Relaxed structures from a DFT study of the hcp Ru(0001) / 7.2 Cl atoms per nm² / CsCl-type RuAl(110) junction

They can include metastable forms and reference structures, such as a clean host or a free molecule. Learned potentials proposed many of the starting structures, and made any amorphous part.

The stack (Al40Cl7Ru118), relaxed in r2SCAN under constraints:
165
Lattice="7.2308 0 0 2.4954 13.5277 0 0 0 35" pbc="T T F"
Ru 4.129 0.6 6.5
Ru 6.705 1.501 6.5
Ru 2.051 2.403 6.5
Ru 4.628 3.305 6.5
Ru 7.204 4.207 6.5
Ru 2.55 5.109 6.5
Ru 5.127 6.011 6.5
Ru 7.703 6.913 6.5
Ru 3.049 7.814 6.5
Ru 5.626 8.716 6.5
Ru 8.202 9.618 6.5
Ru 3.548 10.52 6.5
Ru 6.125 11.422 6.5
Ru 8.702 12.324 6.5
Ru 4.047 13.226 6.5
Ru 7.23 0.002 8.614
Ru 2.576 0.903 8.614
Ru 5.153 1.805 8.614
Ru 7.729 2.707 8.614
Ru 3.075 3.609 8.614
Ru 5.652 4.511 8.614
Ru 8.228 5.413 8.614
Ru 3.574 6.315 8.614
Ru 6.151 7.216 8.614
Ru 8.727 8.118 8.614
Ru 4.073 9.02 8.614
Ru 6.65 9.922 8.614
Ru 9.227 10.824 8.614
Ru 4.572 11.726 8.614
Ru 7.149 12.628 8.614
Ru 4.127 0.598 10.729
Ru 6.71 1.494 10.716
Ru 2.057 2.403 10.745
Ru 4.621 3.294 10.731
Ru 7.217 4.203 10.727
Ru 2.551 5.11 10.724
Ru 5.126 6.02 10.731
Ru 7.705 6.917 10.715
Ru 3.048 7.822 10.721
Ru 5.622 8.719 10.727
Ru 8.202 9.626 10.717
Ru 3.542 10.531 10.713
Ru 6.126 11.429 10.724
Ru 8.696 12.322 10.733
Ru 4.049 13.229 10.732
Ru 5.669 4.49 12.808
Ru 1.006 5.412 12.843
Ru 8.727 8.133 12.833
Ru 4.04 9.037 12.831
Ru 6.666 9.952 12.837
Ru 4.575 11.734 12.847
Ru 7.227 0.01 12.858
Ru 2.574 0.901 12.903
Ru 5.165 1.785 12.857
Ru 0.509 2.692 12.873
Ru 3.078 3.615 12.867
Ru 3.569 6.334 12.858
Ru 6.156 7.217 12.86
Ru 9.203 10.826 12.887
Ru 7.132 12.623 12.872
Ru 4.645 3.284 14.849
Ru 4.156 0.61 14.948
Ru 6.722 1.442 14.926
Ru 2.07 2.439 14.934
Ru 7.214 4.203 14.863
Ru 2.546 5.156 14.894
Ru 5.133 5.978 14.9
Ru 7.749 6.942 14.89
Ru 3.054 7.843 14.941
Ru 5.608 8.775 14.857
Ru 3.54 10.525 14.919
Ru 8.187 9.58 15.004
Ru 6.101 11.398 15.009
Ru 8.692 12.334 14.985
Ru 4.015 13.216 14.996
Cl 5.646 4.435 16.691
Al 5.962 7.44 16.829
Ru 4.012 9.072 17.024
Al 2.627 0.635 17.077
Ru 9.18 10.775 17.071
Ru 4.518 11.588 17.145
Ru 7.12 12.507 17.053
Ru 9.668 13.395 17.15
Ru 1.563 8.067 17.168
Ru 6.715 9.965 17.155
Cl 2.622 5.858 17.333
Cl 2.626 2.932 17.56
Cl 6.621 1.993 18.187
Cl 7.119 6.568 18.474
Ru 5.46 8.231 19.239
Ru 3.1 9.88 19.271
Ru 8.02 11.592 19.286
Ru 5.614 13.169 19.295
Al 3.133 7.411 19.353
Al 7.929 9.091 19.438
Al 5.547 10.666 19.412
Al 3.198 12.409 19.44
Al 5.451 0.557 19.458
Al 2.904 1.999 19.629
Cl 4.942 4.7 19.713
Cl 1.136 4.421 19.807
Ru 4.376 6.381 21.355
Ru 4.241 1.323 21.542
Ru 1.761 3.011 21.549
Ru 6.674 4.698 21.49
Ru 1.931 8.125 21.468
Al 4.345 8.954 21.494
Ru 6.758 9.819 21.506
Al 9.157 10.666 21.536
Ru 4.324 11.494 21.508
Al 6.729 12.325 21.534
Ru 9.135 13.187 21.522
Al 1.814 0.463 21.562
Al 6.735 7.314 21.559
Al 6.6 2.148 21.667
Al 4.19 3.777 21.693
Al 1.945 5.661 21.651
Al 3.108 7.257 23.643
Ru 5.493 8.11 23.649
Al 5.464 0.498 23.696
Ru 0.652 1.341 23.687
Al 3.049 2.171 23.699
Ru 5.456 3.042 23.707
Al 7.854 3.892 23.707
Ru 3.064 4.723 23.693
Al 5.485 5.584 23.666
Ru 7.905 6.42 23.661
Al 7.919 8.949 23.663
Ru 3.106 9.8 23.666
Al 5.522 10.636 23.657
Ru 7.938 11.486 23.677
Al 3.129 12.334 23.67
Ru 5.542 13.161 23.685
Al 1.838 0.497 25.796
Ru 4.254 1.342 25.796
Al 6.669 2.188 25.796
Ru 1.854 3.033 25.796
Al 4.27 3.879 25.796
Ru 6.685 4.724 25.796
Al 1.87 5.57 25.796
Ru 4.286 6.415 25.796
Al 6.701 7.261 25.796
Ru 1.886 8.106 25.796
Al 4.302 8.952 25.796
Ru 6.717 9.797 25.796
Al 9.133 10.643 25.796
Ru 4.318 11.488 25.796
Al 6.733 12.334 25.796
Ru 9.149 13.179 25.796
Al 5.454 0.497 27.928
Ru 0.638 1.342 27.928
Al 3.054 2.188 27.928
Ru 5.469 3.033 27.928
Al 7.885 3.879 27.928
Ru 3.07 4.724 27.928
Al 5.485 5.57 27.928
Ru 7.901 6.415 27.928
Al 3.086 7.261 27.928
Ru 5.501 8.106 27.928
Al 7.917 8.952 27.928
Ru 3.102 9.797 27.928
Al 5.517 10.643 27.928
Ru 7.933 11.488 27.928
Al 3.118 12.334 27.928
Ru 5.533 13.179 27.928

The stack (Al40Cl7Ru117), relaxed in r2SCAN under constraints:
164
Lattice="7.2308 0 0 2.4954 13.5277 0 0 0 35" pbc="T T F"
Ru 4.129 0.6 6.5
Ru 6.705 1.501 6.5
Ru 2.051 2.403 6.5
Ru 4.628 3.305 6.5
Ru 7.204 4.207 6.5
Ru 2.55 5.109 6.5
Ru 5.127 6.011 6.5
Ru 7.703 6.913 6.5
Ru 3.049 7.814 6.5
Ru 5.626 8.716 6.5
Ru 8.202 9.618 6.5
Ru 3.548 10.52 6.5
Ru 6.125 11.422 6.5
Ru 8.702 12.324 6.5
Ru 4.047 13.226 6.5
Ru 7.23 0.002 8.614
Ru 2.576 0.903 8.614
Ru 5.153 1.805 8.614
Ru 7.729 2.707 8.614
Ru 3.075 3.609 8.614
Ru 5.652 4.511 8.614
Ru 8.228 5.413 8.614
Ru 3.574 6.315 8.614
Ru 6.151 7.216 8.614
Ru 8.727 8.118 8.614
Ru 4.073 9.02 8.614
Ru 6.65 9.922 8.614
Ru 9.227 10.824 8.614
Ru 4.572 11.726 8.614
Ru 7.149 12.628 8.614
Ru 4.124 0.599 10.72
Ru 6.698 1.497 10.713
Ru 2.051 2.404 10.718
Ru 4.624 3.296 10.726
Ru 7.204 4.2 10.724
Ru 2.564 5.104 10.724
Ru 5.123 6.023 10.728
Ru 7.711 6.925 10.725
Ru 3.054 7.823 10.731
Ru 5.627 8.729 10.738
Ru 8.201 9.624 10.73
Ru 3.544 10.518 10.734
Ru 6.123 11.42 10.722
Ru 8.698 12.32 10.721
Ru 4.047 13.223 10.723
Ru 0.001 0.002 12.826
Ru 2.549 0.906 12.848
Ru 0.5 2.684 12.845
Ru 5.642 4.505 12.844
Ru 1.021 5.408 12.824
Ru 6.155 7.235 12.844
Ru 5.146 1.812 12.869
Ru 3.066 3.601 12.863
Ru 3.568 6.32 12.857
Ru 1.513 8.151 12.88
Ru 4.072 9.011 12.899
Ru 6.665 9.928 12.857
Ru 9.205 10.835 12.874
Ru 4.58 11.747 12.855
Ru 7.141 12.601 12.854
Ru 7.191 4.215 14.825
Ru 5.156 6.015 14.848
Ru 4.089 0.594 14.91
Ru 6.719 1.483 14.906
Ru 4.613 3.336 14.913
Ru 2.572 5.107 14.856
Ru 7.71 6.897 14.854
Ru 3.049 7.777 14.947
Ru 5.664 8.74 14.944
Ru 3.55 10.541 14.935
Ru 2.002 2.447 14.956
Ru 8.206 9.609 15.014
Ru 6.126 11.402 15.001
Ru 8.688 12.367 14.959
Ru 4.002 13.225 15.006
Cl 6.747 5.636 16.7
Ru 2.517 0.828 17.05
Al 5.213 1.521 16.96
Al 4.155 9.206 17.032
Ru 2.01 10.9 17.029
Ru 6.681 9.997 17.138
Ru 4.653 11.857 17.141
Ru 7.157 12.529 17.076
Ru 9.709 13.472 17.177
Cl 1.578 3.169 17.288
Cl 3.442 6.809 17.526
Cl 4.663 3.623 17.651
Cl 7.369 7.963 18.276
Ru 3.63 0.081 19.238
Ru 1.205 1.735 19.25
Ru 3.633 10.273 19.209
Ru 8.434 11.884 19.273
Al 6.043 11.053 19.445
Al 3.666 12.808 19.417
Al 6.068 0.859 19.458
Al 3.602 2.534 19.467
Al 8.52 9.413 19.476
Al 3.717 7.876 19.561
Cl 1.72 5.207 19.676
Cl 5.636 5.477 19.724
Ru 2.354 3.578 21.352
Ru 7.276 5.23 21.448
Ru 7.23 0.118 21.503
Al 2.387 0.994 21.482
Ru 4.827 1.815 21.459
Al 7.225 2.638 21.517
Ru 4.966 6.902 21.469
Ru 2.496 8.613 21.524
Al 4.917 9.456 21.506
Ru 7.329 10.286 21.522
Al 2.518 11.136 21.494
Ru 4.917 11.974 21.48
Al 7.312 12.808 21.513
Al 4.787 4.288 21.627
Al 7.356 7.788 21.639
Al 2.532 6.156 21.654
Ru 3.633 0.146 23.638
Al 6.054 0.988 23.646
Ru 1.242 1.838 23.623
Al 3.628 2.686 23.619
Ru 6.059 3.521 23.635
Al 1.242 4.363 23.643
Ru 3.691 10.305 23.649
Al 6.1 11.138 23.649
Ru 8.528 11.98 23.647
Al 3.715 12.832 23.638
Ru 3.665 5.219 23.666
Al 6.101 6.052 23.669
Ru 1.274 6.897 23.676
Al 3.69 7.762 23.662
Ru 6.076 8.6 23.652
Al 8.503 9.437 23.676
Ru 7.247 0.143 25.768
Al 2.432 0.988 25.768
Ru 4.847 1.834 25.768
Al 7.263 2.679 25.768
Ru 2.448 3.525 25.768
Al 4.863 4.37 25.768
Ru 7.279 5.216 25.768
Al 2.464 6.061 25.768
Ru 4.879 6.907 25.768
Al 7.295 7.752 25.768
Ru 2.479 8.598 25.768
Al 4.895 9.443 25.768
Ru 7.311 10.289 25.768
Al 2.495 11.134 25.768
Ru 4.911 11.98 25.768
Al 7.327 12.825 25.768
Ru 3.631 0.143 27.899
Al 6.047 0.988 27.899
Ru 1.232 1.834 27.899
Al 3.647 2.679 27.899
Ru 6.063 3.525 27.899
Al 1.248 4.37 27.899
Ru 3.663 5.216 27.899
Al 6.079 6.061 27.899
Ru 8.495 6.907 27.899
Al 3.679 7.752 27.899
Ru 6.095 8.598 27.899
Al 8.51 9.443 27.899
Ru 3.695 10.289 27.899
Al 6.111 11.134 27.899
Ru 8.526 11.98 27.899
Al 3.711 12.825 27.899

The stack (Al40Cl7Ru118), relaxed in r2SCAN under constraints:
165
Lattice="7.2308 0 0 2.4954 13.5277 0 0 0 35" pbc="T T F"
Ru 4.129 0.6 6.5
Ru 6.705 1.501 6.5
Ru 2.051 2.403 6.5
Ru 4.628 3.305 6.5
Ru 7.204 4.207 6.5
Ru 2.55 5.109 6.5
Ru 5.127 6.011 6.5
Ru 7.703 6.913 6.5
Ru 3.049 7.814 6.5
Ru 5.626 8.716 6.5
Ru 8.202 9.618 6.5
Ru 3.548 10.52 6.5
Ru 6.125 11.422 6.5
Ru 8.702 12.324 6.5
Ru 4.047 13.226 6.5
Ru 7.23 0.002 8.614
Ru 2.576 0.903 8.614
Ru 5.153 1.805 8.614
Ru 7.729 2.707 8.614
Ru 3.075 3.609 8.614
Ru 5.652 4.511 8.614
Ru 8.228 5.413 8.614
Ru 3.574 6.315 8.614
Ru 6.151 7.216 8.614
Ru 8.727 8.118 8.614
Ru 4.073 9.02 8.614
Ru 6.65 9.922 8.614
Ru 9.227 10.824 8.614
Ru 4.572 11.726 8.614
Ru 7.149 12.628 8.614
Ru 4.129 0.594 10.718
Ru 6.7 1.486 10.718
Ru 2.054 2.395 10.728
Ru 4.627 3.289 10.722
Ru 7.195 4.211 10.727
Ru 2.556 5.115 10.724
Ru 5.126 6.024 10.721
Ru 7.707 6.932 10.727
Ru 3.049 7.826 10.733
Ru 5.622 8.719 10.736
Ru 8.203 9.627 10.73
Ru 3.548 10.523 10.717
Ru 6.125 11.421 10.731
Ru 8.702 12.317 10.731
Ru 4.046 13.22 10.724
Ru 7.711 2.681 12.829
Ru 3.086 3.596 12.839
Ru 5.612 4.504 12.816
Ru 8.226 5.431 12.821
Ru 7.232 0.013 12.856
Ru 2.579 0.878 12.872
Ru 5.154 1.799 12.86
Ru 3.572 6.341 12.867
Ru 6.156 7.222 12.868
Ru 1.51 8.139 12.86
Ru 4.066 9.025 12.875
Ru 6.66 9.944 12.867
Ru 9.22 10.823 12.897
Ru 4.581 11.732 12.857
Ru 7.144 12.616 12.863
Ru 7.171 4.187 14.792
Ru 2.515 5.084 14.845
Ru 4.146 0.608 14.929
Ru 6.702 1.456 14.92
Ru 2.042 2.407 14.892
Ru 4.639 3.269 14.878
Ru 5.142 5.973 14.874
Ru 7.767 6.965 14.906
Ru 5.64 8.727 14.944
Ru 3.566 10.529 14.946
Ru 3.085 7.834 14.994
Ru 8.205 9.617 15.027
Ru 6.119 11.413 15.025
Ru 8.715 12.352 14.992
Ru 4.041 13.223 14.998
Cl 1.293 3.86 16.649
Al 2.728 0.792 17.069
Cl 5.69 5.356 17.133
Al 6.332 7.491 17.087
Ru 1.597 8.251 17.139
Ru 4.123 9.104 17.061
Ru 9.217 10.843 17.076
Ru 4.559 11.655 17.149
Ru 7.167 12.562 17.065
Ru 2.523 13.459 17.143
Ru 6.754 10.057 17.2
Cl 3.772 3.064 17.818
Cl 2.603 6.193 17.86
Cl 6.694 2.011 18.236
Ru 5.56 8.346 19.311
Ru 3.135 9.93 19.291
Ru 8.053 11.627 19.309
Ru 5.637 13.264 19.296
Al 5.504 0.592 19.512
Al 3.225 7.487 19.515
Al 7.98 9.071 19.469
Al 5.59 10.76 19.453
Al 3.224 12.472 19.471
Al 3.061 2.127 19.67
Cl 1.105 4.56 19.803
Cl 5.055 4.871 19.902
Ru 4.446 6.51 21.485
Ru 1.985 8.222 21.549
Ru 4.372 11.587 21.539
Al 1.867 0.573 21.576
Ru 4.303 1.398 21.605
Ru 1.816 3.134 21.551
Ru 6.757 4.801 21.576
Al 6.811 7.407 21.591
Al 4.404 9.067 21.574
Ru 6.82 9.911 21.551
Al 9.211 10.753 21.564
Al 6.778 12.409 21.554
Ru 9.192 13.27 21.571
Al 6.661 2.237 21.715
Al 2.007 5.75 21.705
Al 4.239 3.859 21.763
Ru 0.713 1.425 23.728
Al 3.098 2.265 23.742
Al 5.547 5.672 23.739
Ru 7.964 6.513 23.718
Al 3.165 7.353 23.71
Ru 5.559 8.203 23.708
Al 7.972 9.045 23.72
Ru 3.159 9.897 23.72
Al 5.578 10.728 23.702
Ru 7.994 11.577 23.721
Al 3.188 12.422 23.717
Ru 5.598 13.252 23.723
Al 5.525 0.585 23.753
Ru 5.517 3.128 23.76
Al 7.924 3.972 23.761
Ru 3.124 4.815 23.752
Al 1.898 0.589 25.848
Ru 4.314 1.434 25.848
Al 6.729 2.28 25.848
Ru 1.914 3.125 25.848
Al 4.33 3.971 25.848
Ru 6.745 4.816 25.848
Al 1.93 5.662 25.848
Ru 4.346 6.507 25.848
Al 6.761 7.353 25.848
Ru 1.946 8.198 25.848
Al 4.362 9.044 25.848
Ru 6.777 9.889 25.848
Al 9.193 10.734 25.848
Ru 4.378 11.58 25.848
Al 6.793 12.425 25.848
Ru 9.209 13.271 25.848
Al 5.514 0.589 27.979
Ru 0.698 1.434 27.979
Al 3.114 2.28 27.979
Ru 5.53 3.125 27.979
Al 7.945 3.971 27.979
Ru 3.13 4.816 27.979
Al 5.546 5.662 27.979
Ru 7.961 6.507 27.979
Al 3.146 7.353 27.979
Ru 5.562 8.198 27.979
Al 7.977 9.044 27.979
Ru 3.162 9.889 27.979
Al 5.577 10.734 27.979
Ru 7.993 11.58 27.979
Al 3.178 12.425 27.979
Ru 5.593 13.271 27.979

The stack (Al39Cl7Ru117), relaxed in r2SCAN under constraints:
163
Lattice="7.2308 0 0 2.4954 13.5277 0 0 0 35" pbc="T T F"
Ru 4.129 0.6 6.5
Ru 6.705 1.501 6.5
Ru 2.051 2.403 6.5
Ru 4.628 3.305 6.5
Ru 7.204 4.207 6.5
Ru 2.55 5.109 6.5
Ru 5.127 6.011 6.5
Ru 7.703 6.913 6.5
Ru 3.049 7.814 6.5
Ru 5.626 8.716 6.5
Ru 8.202 9.618 6.5
Ru 3.548 10.52 6.5
Ru 6.125 11.422 6.5
Ru 8.702 12.324 6.5
Ru 4.047 13.226 6.5
Ru 7.23 0.002 8.614
Ru 2.576 0.903 8.614
Ru 5.153 1.805 8.614
Ru 7.729 2.707 8.614
Ru 3.075 3.609 8.614
Ru 5.652 4.511 8.614
Ru 8.228 5.413 8.614
Ru 3.574 6.315 8.614
Ru 6.151 7.216 8.614
Ru 8.727 8.118 8.614
Ru 4.073 9.02 8.614
Ru 6.65 9.922 8.614
Ru 9.227 10.824 8.614
Ru 4.572 11.726 8.614
Ru 7.149 12.628 8.614
Ru 4.124 0.599 10.731
Ru 6.702 1.499 10.718
Ru 2.055 2.399 10.74
Ru 4.626 3.295 10.726
Ru 7.216 4.2 10.739
Ru 2.551 5.099 10.722
Ru 5.129 6.018 10.732
Ru 7.709 6.914 10.707
Ru 3.053 7.819 10.725
Ru 5.626 8.717 10.722
Ru 8.198 9.626 10.725
Ru 3.542 10.525 10.709
Ru 6.122 11.428 10.719
Ru 8.692 12.326 10.731
Ru 4.048 13.228 10.731
Ru 5.663 4.508 12.828
Ru 3.576 6.312 12.844
Ru 6.16 7.231 12.849
Ru 8.724 8.116 12.84
Ru 6.643 9.923 12.836
Ru 7.219 0.012 12.858
Ru 2.57 0.904 12.899
Ru 5.149 1.794 12.874
Ru 0.521 2.686 12.889
Ru 3.079 3.6 12.877
Ru 1.018 5.415 12.852
Ru 4.074 9.018 12.855
Ru 9.198 10.829 12.854
Ru 4.569 11.742 12.858
Ru 7.119 12.622 12.892
Ru 6.703 1.456 14.932
Ru 4.673 3.337 14.882
Ru 7.229 4.221 14.872
Ru 2.546 5.118 14.882
Ru 5.144 6.034 14.86
Ru 7.74 6.933 14.891
Ru 3.097 7.82 14.898
Ru 5.607 8.693 14.928
Ru 3.53 10.515 14.894
Ru 4.152 0.608 14.985
Ru 2.055 2.44 14.97
Ru 8.186 9.593 14.962
Ru 6.074 11.363 14.99
Ru 8.68 12.331 14.961
Ru 3.995 13.175 14.987
Cl 5.76 4.62 16.725
Ru 2.59 0.696 17.003
Ru 1.661 8.208 17.022
Al 4.085 9.126 17.038
Ru 9.122 10.838 17.012
Ru 6.714 9.921 17.105
Ru 4.517 11.74 17.143
Ru 7.035 12.476 17.068
Ru 9.669 13.419 17.09
Cl 2.815 3.029 17.586
Cl 2.786 6.102 17.695
Cl 6.818 7.428 18.148
Cl 6.602 1.989 18.157
Ru 3.11 9.817 19.23
Ru 7.987 11.493 19.269
Ru 5.65 13.124 19.275
Al 5.485 0.505 19.444
Al 5.534 10.569 19.399
Al 3.188 12.388 19.405
Al 3.165 7.401 19.507
Al 7.968 8.958 19.477
Al 2.895 1.984 19.578
Cl 1.05 4.539 19.731
Cl 4.998 4.836 19.711
Ru 4.383 6.368 21.45
Al 1.819 0.463 21.545
Ru 4.242 1.312 21.501
Ru 1.744 3.047 21.479
Ru 6.665 4.711 21.479
Ru 1.936 8.107 21.505
Al 4.36 8.946 21.499
Ru 6.768 9.787 21.496
Al 9.19 10.642 21.5
Ru 4.348 11.472 21.464
Al 6.749 12.304 21.524
Ru 9.148 13.168 21.499
Al 6.605 2.139 21.644
Al 1.938 5.646 21.639
Al 6.779 7.283 21.629
Al 4.19 3.766 21.652
Al 5.528 10.629 23.645
Al 3.147 12.323 23.646
Al 5.471 0.488 23.676
Ru 0.658 1.327 23.667
Al 3.046 2.167 23.662
Ru 5.458 3.029 23.69
Al 7.866 3.868 23.689
Ru 3.074 4.712 23.688
Al 5.509 5.564 23.684
Ru 7.927 6.397 23.682
Al 3.116 7.254 23.659
Ru 5.504 8.101 23.653
Al 7.931 8.935 23.673
Ru 3.117 9.799 23.659
Ru 7.956 11.475 23.668
Ru 5.556 13.155 23.668
Al 1.849 0.484 25.787
Ru 4.265 1.329 25.787
Al 6.68 2.175 25.787
Ru 1.865 3.02 25.787
Al 4.281 3.866 25.787
Ru 6.696 4.711 25.787
Al 1.881 5.557 25.787
Ru 4.297 6.402 25.787
Al 6.712 7.248 25.787
Ru 1.897 8.093 25.787
Al 4.313 8.939 25.787
Ru 6.728 9.784 25.787
Al 9.144 10.63 25.787
Ru 4.329 11.475 25.787
Al 6.744 12.321 25.787
Ru 9.16 13.166 25.787
Al 5.465 0.484 27.919
Ru 0.649 1.329 27.919
Al 3.065 2.175 27.919
Ru 5.481 3.02 27.919
Al 7.896 3.866 27.919
Ru 3.081 4.711 27.919
Al 5.496 5.557 27.919
Ru 7.912 6.402 27.919
Al 3.097 7.248 27.919
Ru 5.512 8.093 27.919
Al 7.928 8.939 27.919
Ru 3.113 9.784 27.919
Al 5.528 10.63 27.919
Ru 7.944 11.475 27.919
Al 3.129 12.321 27.919
Ru 5.544 13.166 27.919

The stack (Al40Cl7Ru118), relaxed in r2SCAN under constraints:
165
Lattice="7.2308 0 0 2.4954 13.5277 0 0 0 35" pbc="T T F"
Ru 4.129 0.6 6.5
Ru 6.705 1.501 6.5
Ru 2.051 2.403 6.5
Ru 4.628 3.305 6.5
Ru 7.204 4.207 6.5
Ru 2.55 5.109 6.5
Ru 5.127 6.011 6.5
Ru 7.703 6.913 6.5
Ru 3.049 7.814 6.5
Ru 5.626 8.716 6.5
Ru 8.202 9.618 6.5
Ru 3.548 10.52 6.5
Ru 6.125 11.422 6.5
Ru 8.702 12.324 6.5
Ru 4.047 13.226 6.5
Ru 7.23 0.002 8.614
Ru 2.576 0.903 8.614
Ru 5.153 1.805 8.614
Ru 7.729 2.707 8.614
Ru 3.075 3.609 8.614
Ru 5.652 4.511 8.614
Ru 8.228 5.413 8.614
Ru 3.574 6.315 8.614
Ru 6.151 7.216 8.614
Ru 8.727 8.118 8.614
Ru 4.073 9.02 8.614
Ru 6.65 9.922 8.614
Ru 9.227 10.824 8.614
Ru 4.572 11.726 8.614
Ru 7.149 12.628 8.614
Ru 4.126 0.595 10.716
Ru 6.708 1.499 10.722
Ru 2.048 2.404 10.737
Ru 4.627 3.297 10.734
Ru 7.206 4.204 10.731
Ru 2.551 5.115 10.727
Ru 5.124 6.016 10.726
Ru 7.708 6.918 10.724
Ru 3.052 7.82 10.725
Ru 5.624 8.717 10.728
Ru 8.201 9.626 10.72
Ru 3.545 10.524 10.709
Ru 6.124 11.423 10.725
Ru 8.698 12.321 10.73
Ru 4.047 13.228 10.73
Ru 5.17 1.791 12.849
Ru 5.665 4.501 12.839
Ru 1.008 5.406 12.845
Ru 1.505 8.136 12.84
Ru 6.655 9.94 12.85
Ru 4.573 11.728 12.846
Ru 7.22 0.018 12.855
Ru 2.562 0.901 12.883
Ru 7.724 2.694 12.882
Ru 3.079 3.62 12.851
Ru 3.57 6.334 12.869
Ru 6.152 7.215 12.86
Ru 4.057 9.028 12.853
Ru 9.211 10.823 12.88
Ru 7.132 12.614 12.862
Ru 4.151 0.564 14.903
Ru 6.709 1.466 14.934
Ru 2.057 2.446 14.923
Ru 4.617 3.284 14.852
Ru 7.181 4.225 14.879
Ru 2.547 5.138 14.886
Ru 5.128 5.974 14.888
Ru 7.758 6.952 14.882
Ru 5.624 8.723 14.913
Ru 3.544 10.518 14.928
Ru 3.083 7.831 14.959
Ru 8.188 9.614 14.995
Ru 6.093 11.391 14.995
Ru 8.693 12.335 14.977
Ru 4.017 13.207 14.976
Al 2.6 0.681 17.044
Cl 3.379 3.038 16.964
Cl 6.122 5.028 16.971
Al 6.228 7.41 17.009
Ru 4.081 9.041 17.032
Ru 7.11 12.512 17.032
Ru 1.566 8.194 17.076
Ru 9.18 10.803 17.057
Ru 4.517 11.6 17.122
Ru 9.691 13.425 17.128
Ru 6.707 9.992 17.155
Cl 2.375 5.962 17.59
Cl 6.328 1.982 17.979
Cl 1.395 3.573 19.219
Ru 5.54 13.228 19.25
Al 3.102 7.403 19.276
Ru 5.472 8.168 19.28
Ru 3.058 9.865 19.265
Ru 7.961 11.612 19.276
Al 7.882 9.113 19.396
Al 5.493 10.673 19.394
Al 3.13 12.427 19.432
Al 5.387 0.581 19.45
Al 2.892 2.047 19.591
Cl 7.195 6.278 19.621
Cl 4.72 4.644 19.727
Ru 4.176 6.434 21.348
Al 1.738 0.524 21.546
Ru 4.153 1.371 21.526
Ru 6.513 4.834 21.522
Ru 1.857 8.182 21.495
Al 4.26 9.007 21.504
Ru 6.691 9.857 21.491
Al 9.087 10.728 21.516
Ru 4.259 11.54 21.489
Al 6.657 12.373 21.505
Ru 9.062 13.266 21.509
Ru 1.633 3.125 21.565
Al 6.509 2.248 21.663
Al 4.062 3.822 21.732
Al 1.79 5.645 21.706
Al 6.576 7.402 21.664
Al 5.372 0.554 23.693
Ru 0.556 1.401 23.684
Al 2.945 2.215 23.687
Ru 5.357 3.092 23.704
Al 7.731 3.956 23.691
Ru 2.948 4.758 23.721
Al 5.365 5.631 23.656
Ru 7.791 6.489 23.67
Al 2.995 7.294 23.658
Ru 5.372 8.173 23.678
Al 7.814 9.016 23.672
Ru 3.001 9.848 23.652
Al 5.424 10.692 23.653
Ru 7.841 11.547 23.665
Al 3.036 12.386 23.661
Ru 5.447 13.215 23.672
Al 1.734 0.553 25.796
Ru 4.149 1.398 25.796
Al 6.565 2.244 25.796
Ru 1.75 3.089 25.796
Al 4.165 3.935 25.796
Ru 6.581 4.78 25.796
Al 1.766 5.626 25.796
Ru 4.181 6.471 25.796
Al 6.597 7.317 25.796
Ru 1.782 8.162 25.796
Al 4.197 9.008 25.796
Ru 6.613 9.853 25.796
Al 9.028 10.699 25.796
Ru 4.213 11.544 25.796
Al 6.629 12.39 25.796
Ru 9.044 13.235 25.796
Al 5.349 0.553 27.928
Ru 0.534 1.398 27.928
Al 2.949 2.244 27.928
Ru 5.365 3.089 27.928
Al 7.781 3.935 27.928
Ru 2.965 4.78 27.928
Al 5.381 5.626 27.928
Ru 7.797 6.471 27.928
Al 2.981 7.317 27.928
Ru 5.397 8.162 27.928
Al 7.813 9.008 27.928
Ru 2.997 9.853 27.928
Al 5.413 10.699 27.928
Ru 7.829 11.544 27.928
Al 3.013 12.39 27.928
Ru 5.429 13.235 27.928
